Relaxed structures: R-3 NaBiO3(0001) on F-43m AgI(111)B

3 cells of NaBiO3(0001) on 4 of AgI(111)B, with [1-100] along [10-1]; the film is strained by −4.7% and −4.7% in the plane and +4.1% along its normal. The learned potential PET-MAD placed the film on the substrate, for up to three pairs of terminations. DFT then relaxed up to 6 Å on each side of the interface, with the rest of the substrate held and the rest of the film rigid, and the same atoms of each slab alone.

The interface (24 Ag, 24 Bi, 24 I, 24 Na and 72 O atoms), relaxed in r2SCAN+rVV10:
168
Lattice="9.2098 0 0 -4.6049 7.9759 0 0 0 56" pbc="T T F"
I 6.871 2.303 6.999
I 0.183 6.131 6.978
I 4.416 6.168 6.999
I 2.266 2.482 7.053
Ag 4.435 0.828 7.537
Ag 0.077 0.861 7.655
Ag -2.313 5.095 7.689
Ag 2.315 1.248 9.594
Ag 6.909 1.225 9.612
Ag -0.002 5.237 9.63
Ag 4.601 5.226 9.624
I 0 2.659 10.733
I 4.605 2.659 10.733
I -2.302 6.647 10.733
I 2.302 6.647 10.733
Ag 0 2.659 13.553
Ag 4.605 2.659 13.553
Ag -2.302 6.647 13.553
Ag 2.302 6.647 13.553
I 0 0 14.493
I 4.605 0 14.493
I -2.302 3.988 14.493
I 2.302 3.988 14.493
Ag 0 0 17.313
Ag 4.605 0 17.313
Ag -2.302 3.988 17.313
Ag 2.302 3.988 17.313
I 2.302 1.329 18.253
I 6.907 1.329 18.253
I 0 5.317 18.253
I 4.605 5.317 18.253
Ag 2.302 1.329 21.073
Ag 6.907 1.329 21.073
Ag 0 5.317 21.073
Ag 4.605 5.317 21.073
I -0.006 2.652 21.995
I 4.606 2.652 22.001
I 2.304 6.648 22.022
I -2.304 6.654 22.005
Ag 4.729 2.54 24.827
Ag -0.323 2.619 24.797
Ag 2.076 6.611 24.824
Ag -2.4 6.98 24.792
I 2.236 3.854 25.566
I -2.408 4.215 25.709
I 9.015 0.01 25.896
I 4.549 0.01 25.979
Ag 0.532 2.61 27.513
Na 6.595 2.567 28.294
Na 2.167 5.312 28.301
Na -2.48 7.815 28.265
O 6.66 0.626 29.325
O 4.979 3.611 29.314
O -2.545 5.897 29.303
O 0.444 6.239 29.327
O 3.864 6.211 29.305
O 3.78 0.85 29.357
O 0.489 0.985 29.375
O 1.996 3.314 29.394
O -0.776 3.44 29.352
Bi 3.628 2.578 30.448
Bi -0.967 5.227 30.412
Bi 3.639 7.904 30.424
Bi 5.172 5.238 30.622
Bi 0.562 7.891 30.631
Bi 0.568 2.577 30.782
O -2.444 4.513 31.731
O -0.844 6.857 31.741
O 4.997 6.977 31.741
O 2.163 7.185 31.74
O -0.857 1.527 31.81
O 4.991 1.648 31.753
O 2.182 1.886 31.836
O 3.764 4.221 31.757
O 0.354 4.333 31.808
Na 6.683 2.584 32.94
Na 2.111 5.253 32.937
Na -2.491 7.872 32.937
Na 3.642 2.581 33.641
Na -0.973 5.241 33.626
Na 3.635 7.891 33.63
O 3.542 0.605 34.773
O 0.788 0.823 34.776
O 6.58 0.988 34.775
O -1.063 3.263 34.773
O 5.393 3.482 34.776
O 1.975 3.647 34.775
O 3.542 5.922 34.773
O 0.788 6.14 34.776
O -2.63 6.306 34.775
Bi 0.567 2.579 35.821
Bi 5.172 5.237 35.821
Bi 0.567 7.896 35.821
Bi 6.709 2.577 36.185
Bi 2.104 5.236 36.185
Bi -2.501 7.894 36.185
O 5.298 1.51 37.229
O 1.881 1.674 37.228
O -0.871 1.892 37.231
O 0.693 4.168 37.229
O 6.486 4.333 37.228
O 3.733 4.55 37.231
O -3.912 6.827 37.229
O 1.881 6.992 37.228
O -0.871 7.209 37.231
Na 3.637 2.576 38.364
Na -0.968 5.235 38.364
Na 3.637 7.893 38.364
Na 0.567 2.579 39.064
Na 5.172 5.237 39.064
Na 0.567 7.896 39.064
O 0.472 0.605 40.197
O 6.928 0.823 40.2
O 3.51 0.988 40.198
O 5.077 3.263 40.197
O 2.323 3.482 40.2
O -1.095 3.647 40.198
O 0.472 5.922 40.197
O -2.282 6.14 40.2
O 3.51 6.306 40.198
Bi 6.707 2.579 41.244
Bi 2.102 5.237 41.244
Bi -2.503 7.896 41.244
Bi 3.639 2.577 41.609
Bi -0.966 5.236 41.609
Bi 3.639 7.894 41.609
O 2.228 1.51 42.653
O 8.021 1.674 42.652
O 5.268 1.892 42.655
O -2.377 4.168 42.653
O 3.416 4.333 42.652
O 0.664 4.55 42.655
O 2.228 6.827 42.653
O -1.189 6.992 42.652
O -3.941 7.209 42.655
Na 0.567 2.576 43.787
Na 5.172 5.235 43.787
Na 0.567 7.893 43.787
Na 6.708 2.577 44.484
Na 2.103 5.236 44.484
Na -2.502 7.895 44.484
O 6.654 0.623 45.646
O 3.824 0.847 45.648
O 0.44 0.943 45.648
O 2.049 3.281 45.646
O -0.781 3.505 45.648
O 5.045 3.601 45.648
O -2.556 5.94 45.646
O 3.824 6.164 45.648
O 0.44 6.26 45.648
Bi 3.639 2.577 46.78
Bi -0.965 5.236 46.78
Bi 3.639 7.895 46.78
Bi 0.571 2.577 46.961
Bi 5.176 5.235 46.961
Bi 0.571 7.894 46.961
O -0.814 1.553 48.088
O 4.978 1.627 48.09
O 2.149 1.889 48.089
O 3.791 4.211 48.088
O 0.374 4.285 48.09
O -2.456 4.548 48.089
O -0.814 6.87 48.088
O 4.978 6.944 48.09
O 2.149 7.206 48.089
Na 6.708 2.574 49.037
Na 2.103 5.233 49.037
Na -2.502 7.891 49.037

The slab of F-43m AgI(111)B alone (24 Ag and 24 I atoms), relaxed in r2SCAN+rVV10:
48
Lattice="9.2098 0 0 -4.6049 7.9759 0 0 0 33.6" pbc="T T F"
I 6.871 2.303 7.279
I 2.266 2.482 7.333
I 0.183 6.131 7.258
I 4.416 6.168 7.28
Ag 4.435 0.828 7.817
Ag 0.077 0.861 7.936
Ag -2.313 5.095 7.97
Ag 2.315 1.248 9.875
Ag 6.909 1.225 9.892
Ag -0.002 5.237 9.91
Ag 4.601 5.226 9.905
I 0 2.659 11.014
I 4.605 2.659 11.014
I -2.302 6.647 11.014
I 2.302 6.647 11.014
Ag 0 2.659 13.834
Ag 4.605 2.659 13.834
Ag -2.302 6.647 13.834
Ag 2.302 6.647 13.834
I 0 0 14.773
I 4.605 0 14.773
I -2.302 3.988 14.773
I 2.302 3.988 14.773
Ag 0 0 17.593
Ag 4.605 0 17.593
Ag -2.302 3.988 17.593
Ag 2.302 3.988 17.593
I 2.302 1.329 18.533
I 6.907 1.329 18.533
I 0 5.317 18.533
I 4.605 5.317 18.533
Ag 2.302 1.329 21.353
Ag 6.907 1.329 21.353
Ag 0 5.317 21.353
Ag 4.605 5.317 21.353
I 2.301 6.647 22.235
I -0.006 2.662 22.324
I 4.611 2.665 22.294
I -2.305 6.637 22.301
Ag 2.137 1.388 24.53
Ag 2.138 6.702 25.075
Ag -0.289 2.786 25.203
Ag 4.56 2.801 25.159
Ag -2.462 6.556 25.169
I 4.445 0.07 26.004
I 9.065 0.051 26.026
I 2.152 4.038 26.024
I 6.744 4.045 26.342

The strained slab of R-3 NaBiO3(0001) alone (24 Bi, 24 Na and 72 O atoms), relaxed in r2SCAN+rVV10:
120
Lattice="9.2098 0 0 -4.6049 7.9759 0 0 0 34.56" pbc="T T F"
Na 6.7 2.583 6.972
Na 2.095 5.241 6.972
Na -2.51 7.9 6.972
O 6.655 0.607 7.892
O 3.828 0.873 7.892
O 0.406 0.951 7.892
O 2.05 3.265 7.893
O -0.776 3.531 7.893
O 5.011 3.609 7.892
O -2.555 5.924 7.892
O 3.829 6.19 7.893
O 0.406 6.268 7.892
Bi 3.63 2.583 9.016
Bi -0.975 5.241 9.016
Bi 3.63 7.9 9.017
Bi 0.56 2.583 9.204
Bi 5.165 5.241 9.203
Bi 0.56 7.9 9.203
O -0.848 1.562 10.328
O 4.986 1.655 10.327
O 2.148 1.874 10.328
O 3.757 4.22 10.328
O 0.381 4.314 10.327
O -2.456 4.532 10.328
O -0.848 6.879 10.327
O 4.985 6.972 10.327
O 2.148 7.191 10.328
Na 6.699 2.583 11.503
Na 2.095 5.242 11.503
Na -2.51 7.9 11.503
Na 3.632 2.584 12.199
Na -0.973 5.242 12.199
Na 3.632 7.901 12.199
O 3.537 0.61 13.341
O 0.783 0.828 13.344
O 6.575 0.993 13.342
O -1.068 3.268 13.341
O 5.388 3.486 13.344
O 1.97 3.652 13.342
O 3.537 5.927 13.341
O 0.783 6.145 13.344
O -2.635 6.31 13.342
Bi 0.562 2.583 14.388
Bi 5.167 5.242 14.388
Bi 0.562 7.9 14.388
Bi 6.704 2.582 14.753
Bi 2.099 5.24 14.753
Bi -2.506 7.899 14.753
O 5.293 1.514 15.796
O 1.877 1.679 15.796
O -0.876 1.896 15.799
O 0.688 4.173 15.796
O 6.481 4.338 15.796
O 3.729 4.555 15.799
O -3.917 6.831 15.796
O 1.876 6.996 15.796
O -0.876 7.213 15.799
Na 3.632 2.581 16.931
Na -0.972 5.239 16.931
Na 3.632 7.898 16.931
Na 0.562 2.583 17.631
Na 5.167 5.242 17.631
Na 0.562 7.901 17.631
O 0.467 0.61 18.765
O 6.923 0.828 18.767
O 3.505 0.993 18.766
O 5.072 3.268 18.765
O 2.318 3.486 18.767
O -1.1 3.652 18.766
O 0.467 5.927 18.765
O -2.287 6.145 18.767
O 3.505 6.31 18.766
Bi 6.702 2.583 19.811
Bi 2.097 5.242 19.811
Bi -2.508 7.9 19.811
Bi 3.634 2.582 20.176
Bi -0.971 5.24 20.176
Bi 3.634 7.899 20.176
O 2.223 1.514 21.22
O 8.016 1.679 21.219
O 5.264 1.896 21.222
O -2.382 4.173 21.22
O 3.411 4.338 21.219
O 0.659 4.555 21.222
O 2.223 6.831 21.22
O -1.194 6.996 21.219
O -3.946 7.213 21.222
Na 0.563 2.581 22.355
Na 5.167 5.239 22.355
Na 0.563 7.898 22.355
Na 6.703 2.582 23.052
Na 2.098 5.241 23.052
Na -2.507 7.899 23.052
O 6.649 0.627 24.213
O 0.435 0.947 24.215
O 3.819 0.851 24.216
O 2.044 3.286 24.213
O -0.786 3.51 24.216
O 5.04 3.606 24.215
O -2.561 5.944 24.213
O 3.819 6.168 24.216
O 0.436 6.265 24.215
Bi 3.635 2.582 25.348
Bi -0.97 5.241 25.348
Bi 3.635 7.899 25.348
Bi 0.566 2.581 25.529
Bi 5.171 5.24 25.529
Bi 0.566 7.899 25.529
O -0.819 1.557 26.656
O 4.974 1.631 26.658
O 2.144 1.894 26.657
O 3.786 4.216 26.656
O 0.369 4.29 26.658
O -2.461 4.552 26.657
O -0.819 6.875 26.656
O 4.974 6.949 26.658
O 2.144 7.211 26.657
Na 6.703 2.579 27.604
Na 2.098 5.237 27.604
Na -2.506 7.896 27.604

The interface (24 Ag, 24 Bi, 24 I, 24 Na and 72 O atoms), relaxed in r2SCAN+rVV10:
168
Lattice="9.2098 0 0 -4.6049 7.9759 0 0 0 60.48" pbc="T T F"
I -0.643 5.517 7.434
Ag 0.673 6.465 9.459
I 4.343 3.418 11.19
I -2.132 7.249 11.21
I -0.057 3.746 11.292
I 2.329 7.586 11.259
Ag 1.876 1.879 11.686
Ag 6.828 2.365 11.909
Ag 4.642 6.099 11.955
Ag 0 2.659 13.967
Ag 4.605 2.659 13.967
Ag -2.302 6.647 13.967
Ag 2.302 6.647 13.967
I 0 0 14.907
I 4.605 0 14.907
I -2.302 3.988 14.907
I 2.302 3.988 14.907
Ag 0 0 17.727
Ag 4.605 0 17.727
Ag -2.302 3.988 17.727
Ag 2.302 3.988 17.727
I 2.302 1.329 18.667
I 6.907 1.329 18.667
I 0 5.317 18.667
I 4.605 5.317 18.667
Ag 2.302 1.329 21.487
Ag 6.907 1.329 21.487
Ag 0 5.317 21.487
Ag 4.605 5.317 21.487
I 0 2.659 22.427
I 4.605 2.659 22.427
I -2.302 6.647 22.427
I 2.302 6.647 22.427
Ag 0.203 2.529 25.232
Ag -2.511 6.454 25.229
Ag 2.245 6.87 25.235
Ag 4.575 2.644 25.301
I -2.196 3.82 26.137
I 2.324 4.137 26.131
I -0.198 7.915 26.126
I 4.594 7.938 26.293
Ag 4.103 0.974 28.709
Ag 6.222 3.021 28.699
Ag 3.392 3.827 28.697
Ag 4.577 7.913 29.169
I 6.577 0.658 30.037
I 1.88 1.852 30.043
I 5.259 5.305 30.052
Na 7.621 2.622 32.405
Na 3.004 5.254 32.404
Na -1.569 7.916 32.405
O 4.756 0.899 33.337
O 2.975 3.284 33.337
O 0.16 3.552 33.318
O 5.931 3.633 33.338
O -1.64 5.938 33.319
O 1.326 6.303 33.319
O 7.587 0.645 33.355
O 1.338 0.959 33.353
O 4.734 6.213 33.355
Bi -0.051 5.264 34.438
Bi 4.554 2.605 34.463
Bi 4.554 7.923 34.479
Bi 1.485 2.605 34.647
Bi 6.088 5.263 34.648
Bi 1.483 7.924 34.648
O 0.085 1.588 35.788
O 5.9 1.67 35.782
O 3.071 1.906 35.781
O 4.69 4.239 35.782
O 1.303 4.342 35.758
O -1.526 4.552 35.758
O 0.069 6.897 35.758
O -3.303 6.984 35.788
O 3.065 7.22 35.788
Na 7.62 2.607 36.936
Na 3.019 5.26 36.936
Na -1.584 7.925 36.936
Na 4.554 2.606 37.637
Na -0.051 5.265 37.626
Na 4.554 7.923 37.644
O 4.459 0.632 38.773
O 1.705 0.85 38.776
O 7.497 1.016 38.774
O -0.146 3.291 38.773
O 6.31 3.509 38.776
O 2.892 3.674 38.774
O 4.459 5.95 38.773
O 1.705 6.168 38.776
O -1.713 6.333 38.774
Bi 1.484 2.606 39.82
Bi 6.089 5.265 39.82
Bi 1.484 7.923 39.82
Bi 7.626 2.605 40.185
Bi 3.021 5.263 40.185
Bi -1.584 7.922 40.185
O 6.215 1.537 41.229
O 2.798 1.702 41.228
O 0.046 1.919 41.231
O 1.61 4.196 41.229
O -1.806 4.361 41.228
O 4.651 4.578 41.231
O -2.995 6.854 41.229
O 2.798 7.019 41.228
O 0.046 7.236 41.231
Na 4.554 2.604 42.363
Na -0.051 5.262 42.363
Na 4.554 7.921 42.363
Na 1.484 2.606 43.063
Na 6.089 5.265 43.063
Na 1.484 7.923 43.063
O 1.389 0.632 44.197
O 7.845 0.85 44.199
O 4.427 1.016 44.198
O 5.994 3.291 44.197
O 3.24 3.509 44.199
O -0.178 3.674 44.198
O 1.389 5.95 44.197
O -1.365 6.168 44.199
O 4.427 6.333 44.198
Bi 7.624 2.606 45.244
Bi 3.019 5.265 45.244
Bi -1.586 7.923 45.244
Bi 4.556 2.605 45.608
Bi -0.049 5.263 45.608
Bi 4.556 7.922 45.608
O 3.145 1.537 46.652
O -0.272 1.702 46.652
O 6.186 1.919 46.654
O -1.46 4.196 46.652
O 4.333 4.361 46.652
O 1.581 4.578 46.654
O 3.145 6.854 46.652
O -0.272 7.019 46.652
O -3.024 7.236 46.654
Na 1.484 2.604 47.787
Na 6.089 5.262 47.787
Na 1.485 7.921 47.787
Na 7.625 2.605 48.484
Na 3.02 5.263 48.484
Na -1.585 7.922 48.484
O 7.571 0.65 49.645
O 4.741 0.874 49.648
O 1.357 0.97 49.647
O 2.966 3.309 49.645
O 0.136 3.533 49.648
O 5.962 3.629 49.647
O -1.639 5.967 49.645
O 4.741 6.191 49.648
O 1.357 6.288 49.647
Bi 4.557 2.605 50.78
Bi -0.048 5.263 50.78
Bi 4.557 7.922 50.78
Bi 1.488 2.604 50.961
Bi 6.093 5.263 50.961
Bi 1.488 7.921 50.961
O 0.103 1.58 52.088
O 5.896 1.654 52.09
O 3.066 1.917 52.089
O 4.708 4.239 52.088
O 1.291 4.313 52.09
O -1.539 4.575 52.089
O 0.103 6.898 52.088
O -3.314 6.971 52.09
O 3.066 7.234 52.089
Na 7.625 2.602 53.037
Na 3.021 5.26 53.037
Na -1.584 7.919 53.037

The slab of F-43m AgI(111)B alone (24 Ag and 24 I atoms), relaxed in r2SCAN+rVV10:
48
Lattice="9.2098 0 0 -4.6049 7.9759 0 0 0 35.84" pbc="T T F"
I -0.643 5.517 6.607
Ag 0.673 6.465 8.632
I 4.343 3.418 10.363
I -2.132 7.249 10.382
I 2.329 7.586 10.432
I -0.057 3.746 10.465
Ag 1.876 1.879 10.858
Ag 6.828 2.365 11.082
Ag 4.642 6.099 11.128
Ag 0 2.659 13.14
Ag 4.605 2.659 13.14
Ag -2.302 6.647 13.14
Ag 2.302 6.647 13.14
I 0 0 14.08
I 4.605 0 14.08
I -2.302 3.988 14.08
I 2.302 3.988 14.08
Ag 0 0 16.899
Ag 4.605 0 16.899
Ag -2.302 3.988 16.899
Ag 2.302 3.988 16.899
I 2.302 1.329 17.839
I 6.907 1.329 17.839
I 0 5.317 17.839
I 4.605 5.317 17.839
Ag 2.302 1.329 20.659
Ag 6.907 1.329 20.659
Ag 0 5.317 20.659
Ag 4.605 5.317 20.659
I 0 2.659 21.599
I 4.605 2.659 21.599
I -2.302 6.647 21.599
I 2.302 6.647 21.599
Ag 0.267 2.657 24.432
Ag 4.576 2.655 24.418
Ag -2.437 6.347 24.425
Ag 2.113 6.872 24.428
I 4.592 7.947 25.207
I 7.002 3.758 25.393
I 2.388 4.177 25.389
I -0.258 7.965 25.374
Ag 4.201 0.969 28.037
Ag 3.328 3.818 28.045
Ag 4.595 7.936 28.005
Ag 6.228 3.139 28.06
I 6.712 0.688 29.199
I 1.847 1.764 29.201
I 5.199 5.437 29.233
